Relaxed structures from a DFT study of an O vacancy holding one H in amorphous Ga-Zn oxide (Ga:Zn = 1:1)

They can include metastable forms and reference structures, such as a clean host or a free molecule. Learned potentials proposed many of the starting structures, and made any amorphous part.

A periodic cell (Ga36HO89Zn36, charge -1), relaxed in HSE06:
162
Lattice="12.7133 0 0 0 12.7133 0 0 0 12.7133" pbc="T T T"
O 2.935 1.443 0.11
Zn 3.631 8.997 0.093
Zn 2.633 12.085 0.079
Ga 4.334 6.056 0.338
O 9.641 3.546 0.351
Ga 6.976 9.192 0.442
O 7.947 10.754 0.419
O 10.004 6.728 0.609
O 12.306 8.983 0.704
O 5.256 9.764 0.691
Zn 4.991 1.791 0.843
Ga 1.428 2.276 0.789
O 2.891 4.984 0.756
O 0.408 6.35 0.918
O 6.984 2.589 1.032
Zn 12.296 12.3 1.032
O 5.775 12.614 0.995
Ga 7.69 12.447 1.082
O 10.673 11.328 1.334
Ga 6.311 4.226 1.446
O 0.062 1.323 1.478
Zn 9.566 5.028 1.628
O 2.898 8.132 1.677
O 7.653 8.214 1.822
Zn 1.066 7.875 1.895
Ga 4.974 11.124 1.911
O 3.158 11.376 1.853
O 5.089 6.4 2.076
O 4.768 3.361 2.16
Zn 9.478 7.854 2.215
Ga 11.697 9.84 2.295
O 1.747 3.09 2.404
O 0.231 11.136 2.543
Ga 3.063 4.301 2.641
O 7.556 4.989 2.58
O 8.204 0.002 2.784
Zn 6.874 6.831 2.829
Ga 3.776 7.333 3.041
O 10.038 9.648 3.176
Zn 9.804 11.702 3.221
O 12.553 8.348 3.327
Ga 1.865 11.274 3.258
Zn 0.696 1.598 3.373
O 9.902 4.103 3.35
O 6 10.793 3.361
O 2.736 5.899 3.553
Ga 11.266 6.939 3.628
O 12.41 5.478 3.841
Ga 5.146 2.565 3.862
O 1.825 0.205 4.038
O 4.957 0.793 4.019
Zn 6.671 12.527 3.976
Ga 8.237 3.904 4.106
Ga 11.45 4.029 4.343
O 4.515 8.391 4.319
O 2.004 9.751 4.314
Zn 6.32 9.232 4.398
O 6.843 2.777 4.459
O 3.742 3.548 4.457
O 12.144 2.398 4.554
O 7.566 7.68 4.57
Zn 9.501 8.663 4.797
Zn 1.349 5.661 4.862
O 10.522 12.268 4.923
Zn 3.359 0.362 5.127
Zn 0.379 8.862 5.188
Ga 3.491 9.603 5.317
O 10.992 7.537 5.401
Zn 10.829 1.314 5.508
O 9.189 2.543 5.646
O 8.201 5.024 5.631
O 3.875 11.314 5.75
O 7.091 12.497 5.961
Zn 7.471 1.713 6.089
Ga 3.074 3.39 6.141
O 1.47 4.198 6.14
Ga 7.461 6.645 6.091
O 11.182 4.568 6.226
O 1.018 7.115 6.177
O 9.486 9.876 6.235
O 6.265 9.642 6.34
Zn 11.16 11.039 6.256
O 0.057 10.08 6.622
Zn 5.518 11.504 6.624
O 3.074 1.616 6.685
Ga 9.464 4.048 6.672
Zn 11.75 6.44 6.722
Zn 8.217 11.167 6.733
O 5.696 6.699 6.824
O 3.519 8.632 6.97
Zn -0.001 3.389 7.101
O 11.479 1.919 7.332
O 4.47 3.884 7.304
Ga 5.354 8.482 7.408
Ga 2.214 7.422 7.512
O 8.37 7.068 7.592
O 6.873 2.174 7.885
Zn 9.132 8.778 7.862
Ga 4.958 5.48 8.017
Zn 5.001 2.187 8.098
O 10.818 11.889 8.09
Zn 0.974 10.333 8.244
Zn 2.257 1.102 8.342
O 8.955 4.108 8.4
O 3.182 6.067 8.406
O 8.192 10.412 8.544
O 5.136 11.173 8.508
Ga 10.886 0.911 8.713
O 11.828 6.267 8.654
O 2.058 11.847 8.812
O 1.082 3.612 8.859
O 1.304 8.294 8.866
O 10.75 8.947 8.907
Zn 8.02 5.806 9.047
Ga 8.124 2.627 9.142
O 5.797 8.671 9.182
O 4.099 1.01 9.266
O 9.126 1.088 9.423
Ga 12.203 7.935 9.35
Ga 6.589 10.38 9.363
Ga 2.428 4.692 9.515
O 6.067 5.559 9.505
Ga 10.854 10.683 9.467
Ga 3.783 11.862 9.486
Ga 10.942 5.295 9.99
O 12.638 10.549 10.042
O 12.044 0.981 10.111
Ga 0.225 2.631 10.232
O 11.235 3.473 10.165
O 3.789 3.679 10.249
O 1.778 1.48 10.297
O 9.363 6.166 10.336
Zn 0.713 12.377 10.462
Zn 5.807 7.319 10.619
O 6.923 11.745 10.588
Zn 2.234 7.641 10.711
Ga 8.589 12.517 10.692
O 7.581 3.188 10.79
Ga 3.498 1.914 10.928
Zn 5.711 3.89 10.941
O 1.827 5.79 10.85
O 9.975 11.381 10.896
O 12.43 8.072 11.144
O 3.882 11.789 11.301
O 5.232 1.867 11.611
O 11.819 5.527 11.626
O 2.184 9.281 11.622
O 4.183 7.3 11.721
Zn 8.986 7.427 11.716
O 7.206 8.144 11.663
Zn 5.601 12.616 11.651
Ga 0.427 9.775 11.811
H 9.926 8.887 11.99
O 0.638 3.377 12.167
Zn 11.257 3.719 12.17
O 8.405 0.711 12.331
O 0.787 11.621 12.305
Ga 8.234 2.571 12.423
Ga 1.23 5.192 12.488
O 5.78 4.987 12.578
Ga 11.742 7.125 12.639
Zn 9.793 10.41 12.604

A periodic cell (Ga36HO89Zn36, charge +1), relaxed in r2SCAN:
162
Lattice="12.7133 0 0 0 12.7133 0 0 0 12.7133" pbc="T T T"
Zn 3.724 9.012 0.017
Zn 9.998 10.558 0.029
Zn 2.698 12.24 0.028
O 2.968 1.563 0.096
Ga 4.445 6.054 0.356
Ga 7.003 9.22 0.357
O 9.759 3.431 0.523
O 5.32 9.9 0.491
O 8.12 10.702 0.477
H 8.41 5.856 0.66
O 10.851 8.841 0.729
Zn 5.057 1.825 0.804
Ga 1.468 2.381 0.845
O 2.967 5.04 0.842
O 0.551 6.802 0.828
Zn 12.485 12.18 0.959
O 5.825 12.635 0.952
O 7.032 2.562 1.056
Ga 7.721 12.425 1.096
O 0.249 1.183 1.461
Ga 6.351 4.193 1.516
O 3.08 8.171 1.637
O 10.836 11.446 1.585
O 3.203 11.383 1.719
Zn 9.447 4.857 1.814
Ga 5.017 11.139 1.838
O 7.465 8.328 1.898
O 0.569 10.373 1.89
Zn 9.325 8.243 1.984
O 5.181 6.341 2.09
Zn 1.27 8.187 2.067
O 4.791 3.309 2.182
O 10.259 6.581 2.245
Ga 11.563 9.782 2.329
O 1.806 3.057 2.52
Ga 3.126 4.289 2.732
O 7.484 4.856 2.816
Zn 6.998 6.746 2.834
O 8.159 12.684 2.825
Ga 3.882 7.298 3.028
Ga 1.881 11.071 3.02
O 12.476 8.294 3.3
O 9.969 9.631 3.313
O 5.941 10.787 3.348
Zn 9.755 11.758 3.335
Zn 0.703 1.514 3.383
O 9.886 3.931 3.517
O 2.737 5.946 3.544
Ga 11.443 6.753 3.603
O 12.521 5.295 3.776
Ga 5.137 2.487 3.894
O 1.617 12.617 3.922
O 4.805 0.724 4.007
Zn 6.586 12.541 3.984
O 2.036 9.568 4.144
Ga 8.215 3.727 4.264
O 4.596 8.346 4.324
Zn 6.385 9.2 4.306
Ga 11.484 3.925 4.397
O 6.842 2.542 4.534
O 3.844 3.63 4.498
O 12.247 2.321 4.649
O 7.613 7.626 4.571
Zn 1.393 5.656 4.877
Zn 9.46 8.565 4.88
O 10.612 12.252 4.941
Zn 3.155 0.259 5.037
Zn 0.428 8.838 5.14
Ga 3.502 9.54 5.241
O 10.821 7.251 5.267
Zn 10.876 1.276 5.585
O 3.74 11.255 5.749
O 9.204 2.442 5.775
O 8.153 4.892 5.758
O 7.046 12.422 5.959
Ga 3.076 3.365 6.131
Ga 7.465 6.567 6.08
Zn 7.505 1.58 6.211
O 1.523 4.275 6.192
O 0.921 7.117 6.174
O 11.221 4.539 6.255
O 6.262 9.649 6.292
O 9.496 9.795 6.304
Zn 11.102 10.982 6.271
O 2.804 1.584 6.498
O 0.048 10.051 6.526
Zn 5.413 11.509 6.549
Ga 9.517 3.981 6.748
Zn 8.071 10.975 6.691
Zn 11.671 6.433 6.777
O 5.696 6.667 6.834
O 3.495 8.59 6.913
Zn 0.054 3.391 7.071
O 11.501 1.959 7.381
O 4.419 3.844 7.37
Ga 5.347 8.463 7.35
Ga 2.164 7.425 7.496
O 8.405 7.034 7.555
O 6.985 2.233 7.974
Ga 4.903 5.472 8.03
Zn 9.113 8.727 7.979
Zn 1.042 10.499 8.029
O 10.809 11.895 8.068
Zn 5.16 2.295 8.25
Zn 2.225 1.268 8.275
O 9.1 4.114 8.507
O 3.157 6.129 8.488
O 5.185 11.297 8.477
O 8.196 10.383 8.573
Ga 10.874 0.902 8.705
O 2.087 11.98 8.709
O 11.745 6.318 8.752
O 1.044 3.694 8.855
Zn 7.936 5.76 8.936
O 1.304 8.31 8.872
O 10.775 8.948 8.944
O 5.744 8.706 9.143
O 4.028 1.167 9.193
Ga 8.233 2.643 9.255
Ga 12.248 7.971 9.405
Ga 6.57 10.405 9.351
Ga 10.876 10.691 9.433
Ga 3.802 11.996 9.403
O 9.152 1.043 9.489
O 6.043 5.525 9.507
Ga 2.372 4.745 9.592
O 0.023 10.718 9.78
O 11.984 1.077 10.139
Ga 10.754 5.413 10.084
Ga 0.148 2.733 10.198
O 1.734 1.626 10.313
O 9.135 6.224 10.312
Zn 0.751 12.565 10.318
O 11.279 3.674 10.398
O 3.756 3.797 10.358
Zn 5.837 7.346 10.543
Zn 2.467 7.589 10.597
O 6.965 11.683 10.658
Ga 8.641 12.447 10.742
Ga 3.489 2.005 10.933
O 7.689 3.233 10.889
O 1.666 5.874 10.891
Zn 5.769 3.882 10.972
O 10.042 11.274 10.956
O 12.447 8.433 11.226
O 3.877 11.966 11.22
Ga 0.789 9.986 11.328
O 2.457 9.329 11.354
O 5.27 1.909 11.545
Zn 5.64 12.658 11.613
O 4.239 7.25 11.69
O 7.255 8.082 11.657
O 11.27 5.868 11.875
Zn 8.379 6.536 11.983
O 0.887 11.674 12.121
O 8.485 0.669 12.367
O 0.619 3.648 12.421
Zn 11.337 3.909 12.383
Ga 8.344 2.545 12.499
O 5.86 4.955 12.612
Ga 1.374 5.391 12.663
Ga 11.769 7.411 12.654

A periodic cell (Ga36HO89Zn36, charge +1), relaxed in HSE06:
162
Lattice="12.7133 0 0 0 12.7133 0 0 0 12.7133" pbc="T T T"
O 0.597 3.754 0.028
Ga 1.416 5.41 0.004
Zn 3.728 8.952 0.013
Zn 10.009 10.539 0
Zn 2.678 12.277 0.083
O 3.068 1.562 0.293
Ga 7.004 9.194 0.335
Ga 4.503 6.031 0.367
O 8.126 10.673 0.428
O 9.757 3.445 0.466
O 5.321 9.881 0.455
H 8.401 5.882 0.689
O 10.861 8.828 0.736
O 0.624 6.903 0.762
Zn 5.069 1.778 0.85
Ga 1.509 2.388 0.925
O 3.016 5.059 0.875
O 5.829 12.583 0.928
O 7.061 2.519 1.043
Zn 12.503 12.18 0.984
Ga 7.718 12.388 1.052
O 0.3 1.164 1.518
Ga 6.401 4.149 1.51
O 10.838 11.431 1.552
O 3.099 8.239 1.689
O 3.203 11.376 1.747
Zn 9.451 4.846 1.799
Ga 5.01 11.096 1.817
O 7.476 8.312 1.87
O 0.563 10.394 1.933
Zn 9.333 8.235 1.974
O 5.189 6.374 2.098
Zn 1.279 8.253 2.063
O 4.837 3.324 2.184
O 10.22 6.567 2.319
Ga 11.559 9.78 2.324
O 1.887 3.031 2.618
Ga 3.173 4.308 2.745
O 7.499 4.843 2.813
Zn 7.008 6.738 2.825
O 8.143 12.652 2.778
Ga 3.884 7.305 3.036
Ga 1.887 11.072 3.053
O 12.475 8.304 3.297
O 9.972 9.624 3.306
O 5.926 10.76 3.331
Zn 9.746 11.748 3.28
Zn 0.744 1.52 3.433
O 9.881 3.855 3.479
O 2.739 5.958 3.545
Ga 11.446 6.782 3.619
O 12.508 5.311 3.771
O 4.821 0.745 3.945
Ga 5.16 2.504 3.881
Zn 6.577 12.517 3.946
O 1.618 12.604 3.966
O 2.029 9.567 4.168
Ga 8.218 3.725 4.261
Zn 6.354 9.19 4.324
Ga 11.461 3.946 4.352
O 4.58 8.333 4.355
O 6.85 2.547 4.533
O 3.958 3.728 4.498
O 7.602 7.625 4.58
O 12.274 2.371 4.702
Zn 1.39 5.661 4.866
Zn 9.452 8.554 4.873
O 10.624 12.253 4.87
Zn 3.203 0.267 4.996
Zn 0.431 8.828 5.157
O 10.852 7.287 5.289
Ga 3.489 9.528 5.261
Zn 10.817 1.277 5.505
O 8.18 4.9 5.747
O 9.172 2.429 5.756
O 3.707 11.249 5.755
O 7.003 12.416 5.927
Ga 3.152 3.42 6.089
Ga 7.471 6.565 6.086
Zn 7.458 1.575 6.201
O 1.554 4.257 6.166
O 11.206 4.529 6.218
O 0.921 7.11 6.186
Zn 11.032 10.97 6.215
O 6.209 9.665 6.306
O 9.438 9.8 6.284
O 2.926 1.632 6.415
O 0.028 10.11 6.482
Zn 5.371 11.529 6.562
Ga 9.523 3.949 6.736
Zn 7.995 10.952 6.677
Zn 0.057 3.239 6.795
Zn 11.675 6.402 6.779
O 5.702 6.673 6.842
O 3.477 8.565 6.921
O 11.45 1.937 7.311
O 4.442 3.861 7.386
Ga 5.321 8.455 7.353
Ga 2.158 7.4 7.518
O 8.393 7.045 7.565
Zn 0.922 10.876 7.881
O 6.924 2.127 7.996
Ga 4.922 5.483 8.043
Zn 9.085 8.759 7.988
O 10.837 11.854 8.034
Zn 2.179 1.525 8.17
Zn 5.113 2.302 8.297
O 9.057 4.036 8.475
O 3.151 6.065 8.478
O 5.101 11.421 8.498
Ga 10.849 0.867 8.625
O 8.103 10.39 8.553
O 1.977 12.265 8.671
O 1.289 3.348 8.773
O 11.735 6.309 8.762
Zn 7.971 5.724 8.924
O 1.319 8.158 8.945
O 10.789 8.962 8.898
O 5.666 8.757 9.143
O 3.843 1.318 9.249
Ga 8.196 2.579 9.231
Ga 6.478 10.456 9.328
Ga 12.248 7.976 9.374
Ga 10.942 10.686 9.428
Ga 3.702 12.151 9.377
O 9.155 1.001 9.454
O 6.063 5.546 9.501
Ga 2.417 4.662 9.586
O 0.089 10.739 9.728
O 12.021 1.053 9.984
Ga 10.815 5.432 10.14
Ga 0.175 2.672 10.155
O 9.152 6.13 10.324
O 11.443 3.725 10.433
O 3.791 3.803 10.435
Zn 0.791 12.628 10.406
Zn 5.821 7.363 10.523
Zn 2.434 7.504 10.596
O 6.932 11.693 10.644
Ga 8.629 12.408 10.712
O 1.602 1.723 10.894
O 7.681 3.162 10.871
O 1.65 5.75 10.885
O 10.045 11.25 10.916
Zn 5.786 3.842 11.01
Ga 3.443 2.043 11.072
O 12.394 8.495 11.185
O 3.779 12.031 11.187
Ga 0.829 9.981 11.27
O 2.449 9.25 11.364
O 5.25 1.882 11.562
O 7.25 8.048 11.645
Zn 5.583 12.632 11.606
O 4.235 7.2 11.695
O 11.256 5.903 11.922
Zn 8.377 6.505 11.974
O 0.886 11.634 12.133
O 8.509 0.633 12.339
Zn 11.4 3.927 12.444
Ga 8.366 2.505 12.482
O 5.918 4.944 12.629
Ga 11.813 7.454 12.622

A periodic cell (Ga36HO89Zn36, charge +1), relaxed in r2SCAN:
162
Lattice="12.7133 0 0 0 12.7133 0 0 0 12.7133" pbc="T T T"
O 2.943 1.53 0.11
Zn 3.611 9.027 0.141
Zn 2.667 12.198 0.089
O 9.696 3.561 0.448
Ga 4.473 6.057 0.412
Ga 6.884 9.381 0.449
O 8.041 10.778 0.559
Zn 5.008 1.808 0.844
Ga 1.408 2.296 0.819
O 3.018 4.967 0.814
O 0.534 6.434 0.832
O 11.157 8.696 0.798
O 5.183 9.824 0.813
Zn 12.319 12.169 0.951
O 5.81 12.654 1.004
O 7.034 2.54 1.095
Ga 7.73 12.514 1.156
O 7.576 7.984 1.378
O 10.684 11.296 1.412
O 0.172 1.156 1.477
Ga 6.349 4.167 1.532
O 2.948 8.076 1.674
Zn 9.408 8.214 1.714
O 3.165 11.45 1.83
Zn 9.506 4.762 1.894
Ga 4.974 11.244 1.986
O 0.439 10.672 2.074
O 4.779 3.307 2.2
O 5.175 6.345 2.16
O 10.138 6.51 2.284
Zn 1.277 7.441 2.291
Ga 11.619 9.734 2.314
O 1.725 3.084 2.455
Ga 3.079 4.273 2.701
O 7.55 4.865 2.75
Zn 7.045 6.784 2.764
O 8.203 0.036 2.882
Ga 3.896 7.342 3.054
Ga 1.828 11.141 3.125
O 9.962 9.519 3.211
Zn 9.801 11.707 3.213
O 12.521 8.195 3.32
Zn 0.682 1.503 3.386
O 6.037 10.831 3.395
O 9.892 3.795 3.543
O 2.605 6 3.456
Ga 11.332 6.759 3.629
O 12.454 5.314 3.798
Ga 5.11 2.494 3.91
O 4.843 0.718 4.01
O 1.658 12.703 4.03
Zn 6.665 12.568 4.085
O 2 9.645 4.239
Ga 8.208 3.701 4.264
O 4.572 8.414 4.329
Ga 11.485 3.9 4.431
Zn 6.362 9.255 4.383
O 3.773 3.634 4.472
O 7.583 7.661 4.485
O 6.805 2.575 4.578
O 12.248 2.302 4.674
Zn 9.431 8.633 4.839
Zn 1.348 5.618 4.894
O 10.63 12.218 4.861
Zn 3.22 0.27 5.092
Zn 0.421 8.84 5.149
O 10.727 7.253 5.288
Ga 3.477 9.592 5.284
Zn 10.847 1.241 5.564
O 8.183 4.909 5.709
O 9.185 2.434 5.832
O 3.798 11.281 5.826
Ga 7.474 6.577 6.002
Ga 3.059 3.347 6.14
O 7.038 12.432 6.081
O 1.5 4.245 6.197
O 0.919 7.102 6.161
Zn 7.481 1.601 6.279
O 11.218 4.525 6.271
O 6.285 9.643 6.32
O 9.473 9.813 6.316
Zn 11.089 11.005 6.254
O 2.853 1.575 6.553
O 12.685 9.976 6.597
Zn 11.676 6.435 6.734
O 5.688 6.616 6.711
Zn 5.433 11.479 6.725
Ga 9.502 4.005 6.757
Zn 8.043 10.963 6.844
O 3.489 8.566 6.883
Zn 0.042 3.346 7.1
O 4.435 3.814 7.336
Ga 5.339 8.405 7.28
O 11.51 1.899 7.361
O 8.366 7.035 7.503
Ga 2.178 7.394 7.473
Zn 9.14 8.692 7.933
O 6.972 2.347 8
Ga 4.938 5.449 7.953
Zn 1.042 10.463 8.046
O 10.762 11.875 8.076
Zn 2.27 1.188 8.308
Zn 5.14 2.289 8.297
O 3.183 6.082 8.41
O 9.118 4.201 8.531
O 5.178 11.123 8.622
Ga 10.878 0.896 8.721
O 11.798 6.321 8.684
O 8.162 10.244 8.678
O 1.349 8.309 8.848
O 2.103 11.907 8.764
O 1.05 3.67 8.861
Zn 7.91 5.847 8.979
O 5.701 8.548 9.043
O 10.707 8.88 9.138
O 4.09 1.072 9.228
Ga 8.25 2.703 9.263
Ga 12.307 7.953 9.373
O 9.162 1.106 9.489
Ga 2.425 4.702 9.514
O 6.025 5.524 9.479
Ga 10.835 10.697 9.466
Ga 3.813 11.907 9.495
Ga 6.562 10.236 9.564
O 12.703 10.662 9.795
Ga 10.726 5.379 9.942
O 12.009 1.069 10.142
Ga 0.182 2.723 10.24
O 9.22 6.412 10.209
O 1.77 1.574 10.284
O 11.253 3.643 10.301
O 3.789 3.734 10.301
Zn 0.741 12.531 10.344
Zn 5.658 7.288 10.467
O 6.981 11.783 10.623
Zn 2.421 7.605 10.654
O 1.766 5.823 10.848
Ga 8.649 12.523 10.771
Ga 3.504 1.947 10.941
O 7.665 3.27 10.887
Zn 5.754 3.89 10.995
Zn 9.578 8.078 11.045
O 10.078 11.4 10.968
O 12.637 8.305 11.206
H 7.755 8.796 11.171
O 6.775 8.933 11.292
Ga 0.791 9.976 11.349
O 3.896 11.959 11.312
O 2.491 9.36 11.362
O 5.264 1.925 11.602
Zn 5.67 12.682 11.643
O 11.323 5.851 11.719
O 4.25 7.272 11.775
O 0.864 11.651 12.151
O 0.611 3.506 12.26
Zn 11.282 3.95 12.265
O 8.486 0.729 12.4
Ga 8.299 2.586 12.494
O 5.883 4.966 12.646
Ga 1.455 5.198 12.554
Ga 11.916 7.286 12.62
Zn 9.838 10.25 12.57

A periodic cell (Ga36HO89Zn36, charge +1), relaxed in HSE06:
162
Lattice="12.7133 0 0 0 12.7133 0 0 0 12.7133" pbc="T T T"
Zn 9.776 10.421 0.016
O 2.904 1.518 0.127
Zn 3.596 8.957 0.117
Zn 2.632 12.156 0.111
O 9.721 3.547 0.418
Ga 6.861 9.365 0.406
Ga 4.571 6.062 0.458
O 12.19 9.082 0.501
O 7.953 10.811 0.577
O 5.164 9.874 0.685
Ga 1.391 2.317 0.835
O 3.112 4.956 0.815
O 0.578 6.332 0.762
Zn 4.931 1.792 0.858
O 5.76 12.662 1.01
O 7.076 2.482 1.086
Zn 12.323 12.285 1.083
Ga 7.663 12.561 1.155
O 7.483 7.967 1.372
Zn 9.41 8.126 1.392
O 0.071 1.318 1.537
Ga 6.407 4.1 1.535
O 10.667 11.351 1.464
O 2.987 8.067 1.714
Zn 9.56 4.751 1.876
Ga 4.947 11.205 1.946
O 3.137 11.428 1.865
O 10.329 6.499 2.025
O 4.825 3.285 2.215
O 5.174 6.293 2.236
Zn 1.319 7.354 2.218
Ga 11.735 9.728 2.24
O 1.765 3.127 2.441
O 0.239 11.023 2.517
Ga 3.136 4.279 2.704
O 7.596 4.862 2.722
Zn 7.029 6.771 2.77
O 8.188 0.072 2.865
O 10.085 9.182 2.914
Ga 3.901 7.326 3.092
Ga 1.858 11.252 3.237
Zn 9.912 11.99 3.18
O 12.622 8.202 3.254
O 6.027 10.811 3.344
Zn 0.725 1.595 3.424
O 9.897 3.818 3.543
O 2.618 5.979 3.458
Ga 11.349 6.837 3.505
O 12.429 5.356 3.778
Ga 5.141 2.506 3.934
O 1.782 0.147 4.055
O 4.892 0.741 4.05
Zn 6.655 12.532 4.076
Ga 8.221 3.738 4.264
O 2.031 9.722 4.281
Ga 11.485 3.944 4.424
O 4.562 8.409 4.358
Zn 6.339 9.256 4.377
O 3.787 3.622 4.476
O 7.582 7.672 4.461
O 6.824 2.631 4.597
O 12.245 2.353 4.697
Zn 9.445 8.673 4.673
Zn 1.327 5.614 4.867
O 10.597 12.273 4.908
Zn 0.458 8.89 5.131
Zn 3.298 0.317 5.168
O 10.697 7.256 5.162
Ga 3.501 9.615 5.314
Zn 10.87 1.295 5.611
O 8.197 4.935 5.712
O 3.837 11.298 5.843
O 9.187 2.454 5.86
Ga 7.489 6.607 5.978
Ga 3.058 3.354 6.142
O 0.906 7.114 6.114
O 7.027 12.448 6.07
O 1.503 4.25 6.182
O 9.453 9.824 6.179
Zn 7.47 1.623 6.277
O 11.209 4.531 6.26
O 6.269 9.644 6.312
Zn 11.089 11.013 6.272
O 2.873 1.601 6.619
Zn 11.638 6.452 6.617
O 12.691 10.009 6.6
O 5.707 6.629 6.697
Ga 9.502 4.023 6.761
Zn 8.046 10.969 6.769
Zn 5.449 11.484 6.775
O 3.494 8.562 6.892
Zn 0.046 3.375 7.115
O 4.459 3.811 7.303
Ga 5.34 8.407 7.282
O 11.527 1.911 7.412
Ga 2.171 7.382 7.422
O 8.371 7.051 7.482
Ga 4.929 5.45 7.905
Zn 9.126 8.734 7.861
O 6.949 2.328 8.02
O 10.815 11.869 8.133
Zn 0.95 10.383 8.185
Zn 2.235 1.126 8.335
Zn 5.095 2.287 8.31
O 3.16 6.045 8.32
O 9.134 4.199 8.547
O 11.648 6.282 8.588
O 8.13 10.276 8.6
O 5.121 11.078 8.645
O 1.261 8.29 8.743
Ga 10.901 0.889 8.756
O 2.031 11.867 8.821
O 1.068 3.656 8.877
Zn 7.833 5.885 8.924
O 5.729 8.538 9.04
O 10.707 8.931 8.969
O 4.076 1.024 9.238
Ga 12.182 7.91 9.242
Ga 8.235 2.683 9.259
O 5.981 5.529 9.444
O 9.168 1.092 9.5
Ga 2.464 4.688 9.479
Ga 6.566 10.239 9.534
Ga 10.838 10.667 9.507
Ga 3.755 11.868 9.511
Ga 10.603 5.331 9.844
O 12.635 10.605 10.034
O 11.998 1.073 10.197
O 9.093 6.342 10.234
O 1.751 1.536 10.305
Ga 0.201 2.714 10.258
O 3.81 3.678 10.25
O 11.306 3.707 10.328
Zn 5.596 7.281 10.445
Zn 0.698 12.465 10.465
Zn 2.033 7.699 10.616
O 6.934 11.794 10.591
O 1.888 5.804 10.837
Ga 8.604 12.504 10.751
Ga 3.483 1.906 10.937
O 7.657 3.227 10.886
Zn 5.744 3.85 11.03
O 12.682 8.053 10.997
O 9.907 11.233 10.968
H 7.886 8.797 11.056
O 6.947 8.948 11.236
O 3.847 11.94 11.322
O 2.262 9.322 11.548
O 5.226 1.905 11.627
Zn 5.62 12.652 11.648
Ga 0.518 9.881 11.735
O 11.077 5.957 11.783
Zn 9.505 7.332 11.753
O 4.38 7.305 11.877
O 0.644 3.522 12.237
Zn 11.312 4.024 12.266
O 0.795 11.683 12.308
O 8.494 0.699 12.388
Ga 8.333 2.559 12.482
Ga 1.59 5.153 12.522
Ga 12.043 7.303 12.572
O 5.942 4.931 12.674
